Relaxed crystal structures

LiTi2Si2 (P4/mbm), relaxed in r2SCAN:
{"group": "P4/mbm", "cell": {"a": 6.434, "c": 3.615}, "sites": [["Ti", "4h", 0.1743, 0.6743, 0.5], ["Li", "2a", 0, 0, 0], ["Si", "4g", 0.3723, 0.8723, 0]]}

ScTiBeSi2 (P4/mbm), relaxed in r2SCAN:
{"group": "P4/mbm", "cell": {"a": 6.189, "c": 7.81}, "sites": [["Sc", "4g", 0.1732, 0.6732, 0], ["Ti", "4h", 0.1763, 0.6763, 0.5], ["Be", "4e", 0, 0, 0.2846], ["Si", "8k", 0.3674, 0.8674, 0.264]]}

Ti4Be3Si3 (Amm2), relaxed in r2SCAN:
{"group": "Amm2", "cell": {"a": 3.634, "b": 3.251, "c": 22.04}, "sites": [["Ti", "2b", 0.5, 0, 0.573], ["Ti", "2a", 0, 0, 0.4268], ["Ti", "2a", 0, 0, 0.7095], ["Ti", "2b", 0.5, 0, 0.2905], ["Si", "2a", 0, 0, 0.0231], ["Be", "2a", 0, 0, 0.1188], ["Si", "2b", 0.5, 0, 0.172], ["Be", "2b", 0.5, 0, 0.9738], ["Be", "2b", 0.5, 0, 0.8825], ["Si", "2a", 0, 0, 0.8286]]}

Ti4Be3Si3 (P21/m), relaxed in r2SCAN:
{"group": "P2_1/m", "cell": {"a": 6.472, "b": 3.64, "c": 11.152, "beta": 98.35}, "sites": [["Ti", "2e", 0.0361, 0.75, 0.1465], ["Ti", "2e", 0.5372, 0.75, 0.1468], ["Ti", "2e", 0.1043, 0.25, 0.4195], ["Ti", "2e", 0.6054, 0.25, 0.4191], ["Si", "2e", 0.2617, 0.25, 0.0466], ["Be", "2e", 0.3093, 0.25, 0.2382], ["Si", "2e", 0.3358, 0.75, 0.3441], ["Be", "2e", 0.2369, 0.75, 0.9477], ["Be", "2e", 0.1911, 0.75, 0.7653], ["Si", "2e", 0.1642, 0.25, 0.6578]]}

ScTiBeSi2 (Cmcm), relaxed in r2SCAN:
{"group": "Cmcm", "cell": {"a": 3.603, "b": 22.587, "c": 3.658}, "sites": [["Sc", "4c", 0, 0.4235, 0.25], ["Ti", "4c", 0, 0.708, 0.25], ["Si", "4c", 0, 0.0299, 0.25], ["Be", "4c", 0, 0.1243, 0.25], ["Si", "4c", 0, 0.8229, 0.25]]}

Ti4Be3Si3 (Amm2), relaxed in r2SCAN:
{"group": "Amm2", "cell": {"a": 3.486, "b": 3.478, "c": 21.799}, "sites": [["Ti", "2b", 0.5, 0, 0.9275], ["Ti", "2a", 0, 0, 0.0738], ["Ti", "2a", 0, 0, 0.7073], ["Ti", "2b", 0.5, 0, 0.2945], ["Si", "2a", 0, 0, 0.8277], ["Be", "2a", 0, 0, 0.3835], ["Be", "2a", 0, 0, 0.473], ["Si", "2b", 0.5, 0, 0.524], ["Be", "2b", 0.5, 0, 0.6194], ["Si", "2b", 0.5, 0, 0.1749]]}

ZrTi3Be3Si3 (Amm2), relaxed in r2SCAN:
{"group": "Amm2", "cell": {"a": 3.614, "b": 3.424, "c": 22.148}, "sites": [["Ti", "2b", 0.5, 0, 0.576], ["Zr", "2a", 0, 0, 0.4288], ["Ti", "2a", 0, 0, 0.7091], ["Ti", "2b", 0.5, 0, 0.2927], ["Si", "2a", 0, 0, 0.0281], ["Be", "2a", 0, 0, 0.1221], ["Si", "2b", 0.5, 0, 0.1748], ["Be", "2b", 0.5, 0, 0.9771], ["Be", "2b", 0.5, 0, 0.8825], ["Si", "2a", 0, 0, 0.8269]]}

Ti4Be3Si3 (Pmmm), relaxed in r2SCAN:
{"group": "Pmmm", "cell": {"a": 3.633, "b": 3.252, "c": 22.041}, "sites": [["Ti", "1f", 0.5, 0.5, 0], ["Be", "2q", 0, 0, 0.0455], ["Si", "2s", 0.5, 0, 0.0992], ["Ti", "2r", 0, 0.5, 0.1372], ["Ti", "2s", 0.5, 0, 0.2185], ["Si", "2r", 0, 0.5, 0.2557], ["Be", "2t", 0.5, 0.5, 0.3089], ["Ti", "2q", 0, 0, 0.3547], ["Si", "2t", 0.5, 0.5, 0.4046], ["Be", "2r", 0, 0.5, 0.4542], ["Ti", "1d", 0.5, 0, 0.5]]}

Sc4BeSi5 (P4/m), relaxed in r2SCAN:
{"group": "P4/m", "cell": {"a": 6.375, "c": 4.042}, "sites": [["Sc", "4k", 0.1797, 0.6721, 0.5], ["Be", "1a", 0, 0, 0], ["Si", "1c", 0.5, 0.5, 0], ["Si", "4j", 0.3604, 0.8809, 0]]}
